Relaxed point defects in HfMgK2Te4 (P2/m)

Each is one defect in a periodic cell, named by the atoms that it adds and removes. Nearby atoms may have rearranged, and its site needn't be the most stable one. Unless it was free, the lattice is the bulk crystal's, which may come from another functional.

K in place of one Te atom (Hf6K13Mg6Te23, charge +1), relaxed in r2SCAN+rVV10:
48
Lattice="-4.9818 0 -8.0499 0 -12.7651 0 -9.9493 0 8.033" pbc="T T T"
Hf -4.974 -4.251 -7.996
K -2.676 -4.248 -4.26
K -6.142 -10.637 -4.002
K -6.25 -6.369 -4.014
K -9.961 -4.254 -4.001
K -6.262 -2.146 -4.015
K -2.388 -0.114 -3.851
K -2.385 -8.405 -3.847
Te -1.312 -6.085 -1.791
Te -1.319 -2.428 -1.789
Te -8.461 -10.636 -1.744
Te -5.007 -8.501 -1.561
Te -8.673 -6.408 -1.594
Te -12.487 -4.259 -1.576
Te -5.082 -4.256 -1.573
Te -8.68 -2.102 -1.589
Te -5.012 -0.019 -1.567
Te -12.557 -12.713 -1.46
Te -1.059 -10.644 -1.463
Te -12.557 -8.577 -1.452
Mg -10.767 -10.64 -0.31
Hf -0.226 -8.026 -0.277
Hf -0.221 -0.498 -0.283
Mg -3.686 -10.64 -0.032
Hf -7.442 -8.483 0.03
Mg -11.245 -6.346 0.029
Mg -3.762 -6.339 0.021
Hf -7.51 -4.255 -0.023
Mg -11.251 -2.17 0.03
Mg -3.762 -2.172 0.025
Hf -7.438 -0.022 0.027
K -13.596 -10.656 1.34
Te -9.958 -12.718 1.56
Te -2.327 -12.714 1.564
Te -6.274 -10.636 1.62
Te -9.952 -8.559 1.562
Te -2.33 -8.556 1.569
Te -13.776 -6.468 1.631
Te -6.29 -6.387 1.628
Te -9.896 -4.256 1.613
Te -2.487 -4.256 1.595
Te -6.291 -2.12 1.625
Te -13.782 -2.034 1.637
K -8.693 -10.644 4.036
K -4.975 -8.497 4.017
K -8.684 -6.396 4.03
K -8.687 -2.124 4.028
K -4.973 -0.01 4.015

K in place of one Te atom (Hf6K13Mg6Te23, charge +3), loosely relaxed in r2SCAN+rVV10:
48
Lattice="-4.9818 0 -8.0499 0 -12.7651 0 -9.9493 0 8.033" pbc="T T T"
K -6.243 -10.599 -4.038
K -9.935 -8.527 -3.998
K -2.537 -8.527 -3.99
K -6.214 -6.387 -3.966
K -9.938 -4.242 -3.999
K -2.536 -4.241 -3.99
K -6.249 -2.174 -4.037
K -9.893 -0.002 -4.015
Te -4.694 -0.007 -1.758
Te -12.611 -8.263 -1.703
Te -12.611 -4.502 -1.702
Te -1.116 -10.652 -1.637
Te -1.295 -6.386 -1.581
Te -1.113 -2.119 -1.637
Te -8.619 -10.743 -1.517
Te -5.046 -8.552 -1.524
Te -8.673 -6.382 -1.528
Te -5.047 -4.222 -1.523
Te -8.621 -2.025 -1.509
Te -12.346 -0.002 -1.409
Hf -6.923 -0.001 -0.363
Mg -11.503 -10.256 -0.308
Mg -11.502 -2.51 -0.302
Hf -7.415 -8.491 0.004
Hf -0.056 -8.472 0.019
Mg -3.766 -6.387 0.034
Hf -7.411 -4.275 0.007
Hf -0.054 -4.297 0.023
Hf -0.079 -0.001 0.043
Mg -3.634 -10.589 0.064
Mg -11.191 -6.382 0.119
Mg -3.631 -2.182 0.062
K -9.925 -12.753 1.307
Te -6.342 -10.752 1.595
Te -13.754 -10.615 1.587
Te -9.951 -8.785 1.56
Te -2.455 -8.486 1.612
Te -13.748 -6.385 1.624
Te -2.458 -4.285 1.611
Te -9.949 -3.982 1.563
Te -13.756 -2.151 1.587
Te -6.338 -2.016 1.595
Te -2.419 0 1.61
Te -6.391 -6.385 1.701
K -9.029 -6.383 3.829
K -12.365 -0.003 3.926
K -8.526 -10.568 4.196
K -8.524 -2.197 4.194

K in place of one Te atom (Hf6K13Mg6Te23, charge +2, atomic moments summing to 0.6 μB), relaxed in r2SCAN+rVV10:
48
Lattice="-4.9818 0 -8.0499 0 -12.7651 0 -9.9493 0 8.033" pbc="T T T"
K -6.246 -10.598 -4.023
K -9.94 -8.55 -4.003
K -2.548 -8.525 -3.982
K -6.231 -6.386 -3.961
K -9.943 -4.219 -4.006
K -2.548 -4.242 -3.982
K -6.256 -2.174 -4.02
K -9.895 0.001 -4.013
Te -4.663 -0.007 -1.788
Te -12.619 -8.254 -1.706
Te -12.618 -4.514 -1.704
Te -1.126 -10.654 -1.638
Te -8.714 -6.379 -1.588
Te -1.275 -6.384 -1.567
Te -1.123 -2.115 -1.641
Te -8.631 -10.739 -1.496
Te -5.03 -8.542 -1.537
Te -5.029 -4.231 -1.538
Te -8.639 -2.026 -1.483
Te -12.342 -0.001 -1.394
Hf -6.922 -0.006 -0.368
Mg -11.471 -10.24 -0.317
Mg -11.472 -2.527 -0.312
Hf -0.052 -8.484 0.022
Hf -7.43 -8.412 0.006
Mg -3.796 -6.387 0.041
Hf -7.419 -4.355 0.016
Hf -0.049 -4.284 0.025
Hf -0.079 -0.001 0.044
Mg -3.68 -10.583 0.059
Mg -11.177 -6.381 0.095
Mg -3.673 -2.188 0.056
K -9.882 -12.759 1.29
Te -6.367 -10.754 1.587
Te -13.735 -10.632 1.589
Te -9.967 -8.756 1.585
Te -2.445 -8.492 1.607
Te -13.752 -6.385 1.614
Te -2.445 -4.278 1.606
Te -9.963 -4.006 1.591
Te -13.741 -2.136 1.592
Te -6.352 -2.02 1.591
Te -2.429 0 1.597
Te -6.341 -6.389 1.748
K -8.99 -6.384 3.833
K -12.36 -0.002 3.928
K -8.517 -10.557 4.191
K -8.509 -2.207 4.19

K in place of one Hf atom (Hf5K13Mg6Te24, charge -3), loosely relaxed in r2SCAN+rVV10:
48
Lattice="-4.9818 0 -8.0499 0 -12.7651 0 -9.9493 0 8.033" pbc="T T T"
K -6.184 -10.673 -4.091
K -6.186 -2.097 -4.09
K -2.495 -8.257 -4.03
K -6.222 -6.385 -4.04
K -2.493 -4.516 -4.03
Te -1.333 -10.407 -1.763
Te -1.329 -2.361 -1.765
Te -12.209 -0.009 -1.727
Te -8.594 -10.624 -1.631
Te -12.474 -8.51 -1.634
Te -5.045 -8.493 -1.574
Te -8.669 -6.384 -1.645
Te -12.473 -4.269 -1.636
Te -5.045 -4.277 -1.576
Te -8.593 -2.151 -1.633
Te -5.062 -0.004 -1.59
Te -1.115 -6.39 -1.531
Mg -11.277 -10.676 -0.035
Mg -3.666 -10.667 0.013
Hf -7.469 -8.516 -0.011
Mg -11.263 -6.387 -0.009
Mg -3.673 -6.386 -0.015
Hf -7.466 -4.252 -0.013
Hf -0.005 -4.133 0.001
Mg -11.279 -2.106 -0.036
Mg -3.664 -2.101 0.009
Hf -7.47 -0.005 -0.013
Te -9.889 -8.496 1.55
Te -13.821 -6.391 1.506
Te -9.888 -4.274 1.548
Te -6.345 -10.624 1.606
Te -2.457 -8.503 1.611
Te -6.263 -6.383 1.62
Te -2.464 -4.265 1.613
Te -6.341 -2.146 1.605
Te -9.871 -0.006 1.564
Te -13.605 -10.403 1.741
Te -13.603 -2.36 1.741
Te -2.714 -0.002 1.693
K -12.441 -12.763 4.004
K -4.977 -8.547 4.012
K -8.711 -6.389 4.017
K -4.98 -4.221 4.014
K -4.986 -0.001 4.016
K -8.746 -10.682 4.067
K -8.742 -2.098 4.064
Hf -9.95 -8.642 8.027
K -9.945 0.001 8.025

Mg in place of one Te atom (Hf6K12Mg7Te23, charge +2), loosely relaxed in r2SCAN+rVV10:
48
Lattice="-4.9818 0 -8.0499 0 -12.7651 0 -9.9493 0 8.033" pbc="T T T"
K -6.286 -10.613 -3.992
K -9.946 -8.524 -3.964
K -2.525 -8.524 -4.011
K -6.195 -6.382 -4.003
K -9.946 -4.238 -3.968
K -2.524 -4.237 -4.013
K -6.288 -2.152 -3.991
K -9.921 0.001 -3.976
Te -12.636 -8.367 -1.736
Te -12.637 -4.403 -1.736
Te -4.78 0 -1.701
Te -1.133 -10.664 -1.633
Te -5.05 -8.538 -1.552
Te -8.638 -6.379 -1.57
Te -1.307 -6.383 -1.593
Te -5.049 -4.232 -1.553
Te -1.13 -2.101 -1.634
Te -8.651 -10.738 -1.458
Te -8.65 -2.027 -1.458
Te -12.321 -0.001 -1.296
Hf -7.012 -12.76 -0.157
Mg -11.516 -10.247 -0.139
Mg -11.522 -2.523 -0.14
Mg -3.668 -10.595 0.045
Hf -7.42 -8.495 0.012
Hf -0.073 -8.473 0.005
Mg -11.213 -6.382 -0.003
Mg -3.79 -6.385 0.04
Hf -7.415 -4.261 0.015
Hf -0.075 -4.293 0.007
Mg -3.666 -2.166 0.042
Hf -0.111 -12.763 0.064
Mg -9.906 -0.012 0.836
Te -2.439 -12.762 1.634
Te -6.245 -10.66 1.638
Te -13.823 -10.59 1.614
Te -9.946 -8.632 1.551
Te -2.466 -8.487 1.603
Te -13.747 -6.381 1.579
Te -2.469 -4.274 1.601
Te -9.944 -4.126 1.553
Te -13.829 -2.171 1.614
Te -6.243 -2.099 1.639
Te -6.367 -6.383 1.694
K -8.964 -6.383 3.887
K -12.313 -0.002 3.859
K -8.641 -10.722 4.038
K -8.638 -2.044 4.042

Mg in place of one Te atom (Hf6K12Mg7Te23, charge +4), loosely relaxed in r2SCAN+rVV10:
48
Lattice="-4.9818 0 -8.0499 0 -12.7651 0 -9.9493 0 8.033" pbc="T T T"
Te -3.94 -10.613 -6.359
Te -3.945 -2.159 -6.357
K -6.245 -10.609 -3.993
K -2.55 -8.543 -3.98
K -6.211 -6.384 -3.97
K -2.545 -4.224 -3.981
K -6.24 -2.166 -3.996
K -9.891 -0.003 -3.988
K -9.918 -8.533 -3.886
K -9.924 -4.236 -3.889
Te -4.553 -0.003 -1.793
Te -12.665 -8.296 -1.739
Te -12.67 -4.48 -1.739
Te -1.1 -10.677 -1.628
Te -1.339 -6.387 -1.564
Te -1.097 -2.095 -1.629
Te -5.07 -8.533 -1.514
Te -8.648 -6.381 -1.474
Te -5.062 -4.239 -1.514
Te -8.436 -2.011 -1.454
Te -8.454 -10.762 -1.44
Te -12.374 -0.003 -1.276
Mg -9.897 -0.019 -0.333
Hf -6.691 -0.001 -0.209
Mg -3.594 -10.55 0.038
Mg -11.748 -10.14 -0.046
Hf -0.108 -8.461 0.027
Mg -11.237 -6.383 0.031
Hf -0.112 -4.312 0.029
Mg -11.764 -2.634 -0.047
Mg -3.593 -2.217 0.036
Hf -7.368 -8.438 0.104
Mg -3.795 -6.388 0.083
Hf -7.362 -4.327 0.101
Hf -0.216 -0.003 0.156
Te -9.934 -3.974 1.549
Te -9.936 -8.771 1.551
Te -2.477 -8.476 1.638
Te -13.747 -6.384 1.6
Te -2.483 -4.293 1.638
Te -6.213 -10.685 1.662
Te -6.211 -2.078 1.66
Te -2.489 -0.001 1.676
Te -6.367 -6.384 1.821
K -9.082 -6.38 3.847
K -12.172 -0.003 3.761
K -8.573 -10.652 4.096
K -8.566 -2.112 4.1

Mg in place of one Te atom (Hf6K12Mg7Te23, charge +3, atomic moments summing to 0.3 μB), loosely relaxed in r2SCAN+rVV10:
48
Lattice="-4.9818 0 -8.0499 0 -12.7651 0 -9.9493 0 8.033" pbc="T T T"
K -6.27 -10.613 -3.978
K -2.531 -8.529 -3.993
K -6.192 -6.384 -3.984
K -2.529 -4.238 -3.994
K -6.27 -2.159 -3.979
K -9.899 -0.003 -3.959
K -9.929 -8.532 -3.922
K -9.934 -4.236 -3.926
Te -12.653 -8.338 -1.743
Te -12.655 -4.437 -1.742
Te -4.653 -0.002 -1.743
Te -1.102 -10.67 -1.633
Te -1.331 -6.387 -1.581
Te -1.1 -2.1 -1.634
Te -5.052 -8.537 -1.532
Te -8.632 -6.381 -1.522
Te -5.049 -4.236 -1.533
Te -8.56 -10.781 -1.428
Te -8.551 -1.99 -1.431
Te -12.298 -0.003 -1.261
Hf -6.813 0.001 -0.185
Mg -11.654 -10.179 -0.076
Mg -11.664 -2.595 -0.074
Mg -3.62 -10.577 0.041
Hf -7.384 -8.479 0.048
Hf -0.09 -8.456 0.011
Mg -11.218 -6.385 0.02
Hf -0.092 -4.315 0.013
Mg -3.619 -2.189 0.038
Mg -3.792 -6.387 0.069
Hf -7.377 -4.286 0.051
Hf -0.153 -0.001 0.109
Mg -9.887 -0.012 0.247
Te -9.939 -8.697 1.549
Te -9.938 -4.066 1.549
Te -6.208 -10.677 1.649
Te -13.867 -10.59 1.65
Te -2.466 -8.483 1.62
Te -13.742 -6.384 1.592
Te -2.47 -4.283 1.618
Te -6.204 -2.087 1.649
Te -13.871 -2.178 1.651
Te -2.45 -0.001 1.658
Te -6.367 -6.385 1.751
K -12.211 -0.003 3.778
K -9.027 -6.385 3.869
K -8.6 -10.696 4.047
K -8.596 -2.072 4.049

Mg in place of one K atom (Hf6K11Mg7Te24, charge +1), relaxed in r2SCAN+rVV10:
48
Lattice="-4.9818 0 -8.0499 0 -12.7651 0 -9.9493 0 8.033" pbc="T T T"
Hf -4.981 -12.763 -7.982
Hf -4.988 -8.507 -7.981
Hf -4.971 -4.251 -7.971
Te -3.976 -10.637 -6.194
Mg -6.223 -10.658 -4.027
K -6.217 -6.351 -4.03
K -6.224 -2.168 -4.032
Te -8.465 -10.63 -1.877
Te -5.048 -12.658 -1.759
Te -5.048 -8.614 -1.733
Te -8.657 -6.371 -1.675
Te -8.664 -2.141 -1.676
Te -1.157 -10.639 -1.553
Te -12.537 -4.258 -1.6
Te -5.008 -4.255 -1.595
Te -12.519 -12.731 -1.513
Te -12.521 -8.545 -1.511
Te -1.198 -6.422 -1.532
Te -1.195 -2.088 -1.536
Hf -7.458 -12.759 -0.087
Hf -7.461 -8.509 -0.082
Hf -7.472 -4.256 -0.093
Mg -11.21 -10.636 -0.003
Mg -3.728 -10.639 -0.005
Mg -11.196 -6.351 -0.016
Mg -3.734 -6.395 -0.005
Mg -11.196 -2.162 -0.017
Mg -3.724 -2.126 -0.007
Te -9.874 -12.731 1.479
Te -6.299 -10.631 1.54
Te -9.874 -8.542 1.481
Te -6.269 -6.423 1.524
Te -6.258 -2.085 1.518
Te -13.728 -6.368 1.639
Te -9.856 -4.252 1.568
Te -2.453 -4.259 1.584
Te -13.733 -2.138 1.644
Te -2.41 -12.659 1.734
Te -2.409 -8.615 1.736
K -5.032 -12.763 4.003
K -8.705 -10.637 4.009
K -12.377 -8.507 4.017
K -5.032 -8.505 4.004
K -8.711 -6.433 4.011
K -5.016 -4.257 3.965
K -8.703 -2.078 4.007
K -12.371 -0.003 4.012
K -12.395 -4.252 4.054

Hf in place of one Te atom (Hf7K12Mg6Te23, charge +2), relaxed in r2SCAN+rVV10:
48
Lattice="-4.9818 0 -8.0499 0 -12.7651 0 -9.9493 0 8.033" pbc="T T T"
K -9.802 -12.753 -4.075
K -6.338 -6.369 -4.054
K -2.56 -4.356 -4.104
K -9.92 -8.527 -3.987
K -9.919 -4.247 -3.975
K -6.218 -2.078 -3.992
K -5.962 -10.572 -3.832
Te -1.398 -10.281 -1.925
Te -1.359 -6.201 -1.857
Te -1.349 -2.373 -1.845
Te -5.157 -4.305 -1.652
Te -8.51 -10.645 -1.638
Te -12.444 -4.232 -1.551
Te -8.664 -2.091 -1.553
Te -5.016 -8.378 -1.531
Te -8.708 -6.404 -1.539
Te -4.926 -0.022 -1.464
Te -12.584 -8.726 -1.294
Te -12.672 -12.511 -1.223
Mg -3.754 -10.519 -0.094
Hf -0.143 -7.965 -0.14
Mg -3.832 -2.329 -0.144
Mg -3.759 -6.251 -0.012
Hf -7.486 -4.263 0.04
Mg -10.763 -10.569 0.064
Hf -7.418 -8.473 0.057
Mg -11.216 -6.328 0.106
Hf -7.415 -0.023 0.073
Hf -14.766 -10.783 0.194
Mg -11.14 -2.26 0.165
Te -1.925 -12.459 1.543
Te -2.23 -8.686 1.599
Te -2.467 -4.177 1.567
Te -9.874 -0.016 1.633
Te -6.231 -10.634 1.656
Te -9.834 -8.452 1.674
Te -6.213 -6.375 1.656
Te -13.773 -6.282 1.671
Te -9.815 -4.297 1.707
Te -6.233 -2.131 1.651
Te -13.633 -2.388 1.767
K -12.569 -8.413 3.761
K -8.677 -10.635 4.038
K -12.441 -0.037 3.983
K -8.58 -6.439 4.147
K -8.622 -2.09 4.102
Hf -9.99 -4.425 7.959
Hf -9.941 -0.904 7.991

Hf in place of one Te atom (Hf7K12Mg6Te23, charge +4), loosely relaxed in r2SCAN+rVV10:
48
Lattice="-4.9818 0 -8.0499 0 -12.7651 0 -9.9493 0 8.033" pbc="T T T"
K -6.13 -10.559 -4.107
K -9.902 -4.137 -4.072
K -6.262 -2.035 -4.08
K -6.151 -6.268 -4.049
K -10.053 -8.364 -3.946
K -2.475 -12.692 -3.735
Te -1.186 -2.241 -1.814
Te -12.443 -12.548 -1.735
Te -8.515 -10.525 -1.735
Te -1.129 -10.424 -1.675
Te -1.255 -6.354 -1.736
Te -8.603 -6.252 -1.658
Te -12.485 -4.39 -1.658
Te -8.594 -1.985 -1.658
Te -4.976 -12.681 -1.647
Te -4.984 -8.423 -1.634
Te -4.995 -4.11 -1.631
Mg -11.006 -2.467 -0.262
Hf -0.327 -0.055 -0.244
Hf -7.252 -12.671 -0.119
Hf -7.326 -8.344 -0.083
Mg -3.823 -6.227 -0.064
Hf -0.119 -4.267 -0.075
Hf -7.381 -4.141 -0.06
Mg -3.775 -10.55 -0.032
Mg -10.633 -10.441 0.001
Mg -3.68 -2.085 -0.012
Hf -0.499 -8.301 0.138
Mg -10.986 -6.037 0.113
Hf -12.519 -12.679 0.921
Te -13.745 -10.341 1.402
Te -9.925 -8.293 1.449
Te -13.731 -6.451 1.385
Te -2.467 -12.648 1.532
Te -13.89 -2.174 1.491
Te -6.344 -10.527 1.607
Te -6.279 -6.262 1.613
Te -2.424 -4.219 1.552
Te -6.238 -1.997 1.571
Te -9.868 -0.006 1.569
Te -2.675 -8.409 1.704
Te -9.779 -4.073 1.656
K -4.87 -12.64 3.926
K -8.802 -10.45 3.891
K -12.467 -8.43 3.934
K -12.497 -4.286 3.851
K -8.752 -6.327 3.952
K -8.548 -2.111 4.058

Hf in place of one Te atom (Hf7K12Mg6Te23, charge +6), loosely relaxed in r2SCAN+rVV10:
48
Lattice="-4.9818 0 -8.0499 0 -12.7651 0 -9.9493 0 8.033" pbc="T T T"
Hf -5.048 -4.265 -7.98
K -2.646 -4.261 -4.228
K -6.085 -10.631 -4.091
K -9.972 -12.76 -3.968
K -9.968 -8.516 -3.973
K -6.318 -6.367 -4.022
K -9.935 -4.259 -3.989
K -6.327 -2.138 -4.018
Te -1.292 -6.169 -1.816
Te -1.286 -2.353 -1.819
Te -8.442 -10.639 -1.717
Te -4.987 -8.494 -1.62
Te -8.648 -6.388 -1.561
Te -5.064 -4.256 -1.641
Te -8.656 -2.127 -1.558
Te -4.99 -0.018 -1.625
Te -1.143 -10.636 -1.403
Te -12.525 -8.5 -1.364
Te -12.451 -4.259 -1.408
Te -12.557 -0.034 -1.31
Hf -13.607 -10.625 -0.314
Hf -7.347 -8.459 -0.016
Hf -0.477 -7.998 -0.041
Mg -3.901 -6.306 -0.031
Hf -7.418 -4.255 0.013
Mg -3.901 -2.201 -0.037
Hf -0.472 -0.522 -0.048
Hf -7.349 -0.051 -0.012
Mg -4.086 -10.638 0.06
Mg -10.291 -10.633 0.232
Mg -10.931 -6.128 0.184
Mg -10.933 -2.391 0.19
Te -2.456 -4.25 1.527
Te -2.547 -12.703 1.586
Te -2.553 -8.559 1.591
Te -13.822 -6.439 1.56
Te -6.24 -6.39 1.641
Te -13.837 -2.091 1.566
Te -6.232 -2.117 1.638
Te -6.388 -10.637 1.687
Te -9.883 -8.367 1.672
Te -9.885 -0.141 1.669
Te -9.721 -4.256 1.843
K -8.771 -10.645 3.953
K -12.453 -8.486 3.978
K -12.455 -0.045 3.975
K -8.525 -6.361 4.128
K -8.51 -2.141 4.126

Hf in place of one Te atom (Hf7K12Mg6Te23, charge +3, atomic moments summing to 0.6 μB), relaxed in r2SCAN+rVV10:
48
Lattice="-4.9818 0 -8.0499 0 -12.7651 0 -9.9493 0 8.033" pbc="T T T"
K -6.151 -10.581 -4.108
K -9.9 -4.143 -4.066
K -6.236 -2.02 -4.084
K -6.159 -6.271 -4.049
K -10.06 -8.367 -3.936
K -2.49 -12.68 -3.749
Te -12.541 -12.6 -1.815
Te -1.199 -2.211 -1.793
Te -8.52 -10.52 -1.73
Te -1.148 -10.4 -1.69
Te -1.246 -6.352 -1.719
Te -12.488 -4.398 -1.666
Te -8.601 -1.995 -1.659
Te -5.01 -12.674 -1.629
Te -4.992 -8.419 -1.639
Te -8.607 -6.263 -1.65
Te -5.004 -4.126 -1.633
Hf -0.26 -12.761 -0.246
Mg -11.031 -2.446 -0.247
Hf -7.308 -12.677 -0.066
Hf -7.326 -8.364 -0.076
Mg -3.81 -6.228 -0.06
Hf -0.114 -4.246 -0.073
Hf -7.39 -4.134 -0.056
Mg -3.767 -10.564 -0.04
Mg -10.615 -10.474 0.029
Mg -3.677 -2.07 -0.037
Mg -11.001 -6.044 0.112
Hf -0.481 -8.314 0.158
Hf -12.449 -12.645 0.862
Te -13.795 -10.372 1.402
Te -13.73 -6.426 1.398
Te -2.465 -12.662 1.508
Te -9.916 -8.289 1.458
Te -13.828 -2.145 1.477
Te -6.309 -10.508 1.615
Te -6.273 -6.268 1.61
Te -2.414 -4.201 1.559
Te -9.786 -4.096 1.649
Te -6.219 -2.013 1.578
Te -9.785 -0.015 1.592
Te -2.678 -8.405 1.707
K -4.882 -12.641 3.934
K -8.798 -10.454 3.886
K -12.477 -8.425 3.913
K -12.495 -4.268 3.866
K -8.753 -6.334 3.954
K -8.58 -2.151 4.042

Hf in place of one Te atom (Hf7K12Mg6Te23, charge +5, atomic moments summing to 0.7 μB), loosely relaxed in r2SCAN+rVV10:
48
Lattice="-4.9818 0 -8.0499 0 -12.7651 0 -9.9493 0 8.033" pbc="T T T"
K -6.158 -10.558 -4.085
K -6.236 -2.036 -4.074
K -6.157 -6.264 -4.046
K -10.067 -8.368 -3.935
K -2.468 -12.693 -3.753
Te -1.146 -2.179 -1.757
Te -4.954 -12.672 -1.66
Te -12.439 -12.55 -1.721
Te -8.501 -10.536 -1.741
Te -1.136 -10.406 -1.69
Te -1.244 -6.387 -1.738
Te -8.601 -6.252 -1.663
Te -12.496 -4.381 -1.654
Te -8.574 -1.982 -1.672
Te -4.984 -8.414 -1.639
Te -4.984 -4.115 -1.634
Mg -10.965 -2.494 -0.283
Hf -0.38 -12.724 -0.193
Hf -7.223 -12.676 -0.139
Hf -7.333 -8.34 -0.088
Mg -3.845 -6.224 -0.063
Hf -0.135 -4.334 -0.108
Hf -7.38 -4.146 -0.064
Mg -3.835 -10.532 -0.023
Mg -10.606 -10.449 -0.033
Mg -3.715 -2.089 -0.023
Mg -10.964 -6.038 0.093
Hf -0.503 -8.327 0.162
Hf -12.491 -12.679 0.918
Te -13.804 -10.391 1.447
Te -9.944 -8.305 1.438
Te -13.736 -6.448 1.386
Te -2.497 -12.655 1.545
Te -2.398 -4.196 1.542
Te -13.836 -2.162 1.501
Te -6.352 -10.527 1.602
Te -6.277 -6.268 1.607
Te -6.252 -1.993 1.568
Te -9.876 -0.014 1.57
Te -2.688 -8.409 1.704
Te -9.773 -4.081 1.658
K -4.89 -12.642 3.932
K -8.795 -10.444 3.88
K -12.485 -8.424 3.913
K -8.735 -6.338 3.94
K -12.467 -4.265 3.882
K -4.915 -4.137 3.968
K -8.545 -2.116 4.062

Hf in place of one K atom (Hf7K11Mg6Te24, charge +3), relaxed in r2SCAN+rVV10:
48
Lattice="-4.9818 0 -8.0499 0 -12.7651 0 -9.9493 0 8.033" pbc="T T T"
Hf -4.891 -4.258 -7.889
Hf -4.957 -8.5 -7.832
Hf -4.959 -0.013 -7.823
Te -7.307 -12.552 -6.015
Te -3.931 -10.637 -6.002
Te -7.315 -8.718 -6.038
Hf -6.221 -10.653 -4.023
K -6.218 -6.282 -4.033
K -6.221 -2.249 -4.029
Te -8.506 -10.628 -2.067
Te -5.133 -12.55 -2.045
Te -5.123 -8.718 -2.025
Te -8.721 -6.356 -1.766
Te -8.723 -2.143 -1.767
Te -5.017 -4.268 -1.675
Te -12.58 -4.26 -1.6
Te -12.585 -12.72 -1.438
Te -1.191 -10.647 -1.366
Te -12.582 -8.56 -1.445
Te -1.218 -6.464 -1.378
Te -1.222 -2.052 -1.374
Hf -7.482 -8.491 -0.236
Hf -7.551 -4.246 -0.178
Hf -7.484 -0.001 -0.242
Mg -11.217 -10.636 0.005
Mg -3.725 -10.604 0.002
Mg -11.196 -6.345 -0.015
Mg -3.733 -6.147 -0.008
Mg -3.727 -2.407 -0.007
Mg -11.197 -2.167 -0.017
Te -9.805 -12.716 1.408
Te -6.269 -10.632 1.352
Te -9.81 -8.555 1.41
Te -6.247 -6.453 1.366
Te -6.235 -2.039 1.355
Te -9.812 -4.247 1.567
Te -13.668 -6.365 1.733
Te -2.444 -4.265 1.661
Te -13.671 -2.154 1.736
K -5.197 -8.469 3.947
K -5.123 -4.249 3.869
K -8.705 -10.638 4.009
K -8.71 -6.451 4.007
K -8.703 -2.058 4.01
K -5.204 -0.024 3.952
K -12.209 -8.481 4.07
K -12.287 -4.255 4.147
K -12.21 -0.039 4.065

Hf in place of one Mg atom (Hf7K12Mg5Te24, charge +2), loosely relaxed in r2SCAN+rVV10:
48
Lattice="-4.9818 0 -8.0499 0 -12.7651 0 -9.9493 0 8.033" pbc="T T T"
K -6.222 -10.639 -4.032
K -2.513 -8.502 -4.003
K -6.219 -6.361 -4.034
K -9.944 -4.257 -4.037
K -2.502 -4.253 -4.033
K -6.225 -2.152 -4.033
K -2.518 -0.014 -4
Te -5.049 -12.757 -1.584
Te -12.456 -12.742 -1.589
Te -8.703 -10.641 -1.605
Te -1.156 -10.642 -1.625
Te -12.454 -8.545 -1.591
Te -5.042 -8.524 -1.588
Te -8.653 -6.4 -1.613
Te -1.158 -6.39 -1.636
Te -12.504 -4.26 -1.627
Te -5.035 -4.256 -1.568
Te -8.658 -2.11 -1.61
Te -1.156 -2.123 -1.634
Hf -11.199 -10.644 -0.023
Mg -3.731 -10.64 -0.01
Hf -7.396 -8.474 -0.011
Hf -0.064 -8.475 -0.011
Mg -3.732 -6.37 -0.008
Mg -11.191 -6.31 -0.025
Hf -14.918 -4.257 -0.007
Hf -7.478 -4.252 -0.032
Mg -11.203 -2.214 -0.019
Mg -3.733 -2.142 -0.008
Hf -7.403 -0.033 -0.011
Hf -0.066 -0.036 -0.013
Te -9.939 -12.74 1.546
Te -9.94 -8.545 1.542
Te -2.416 -12.753 1.568
Te -13.692 -10.641 1.564
Te -6.31 -10.64 1.601
Te -2.417 -8.524 1.571
Te -13.733 -6.402 1.571
Te -6.307 -6.387 1.615
Te -9.892 -4.258 1.584
Te -2.428 -4.256 1.552
Te -13.74 -2.111 1.571
Te -6.31 -2.12 1.613
K -8.708 -10.645 4.003
K -4.947 -8.498 3.978
K -8.711 -6.402 4.002
K -8.707 -2.119 4.006
K -4.946 -0.011 3.976
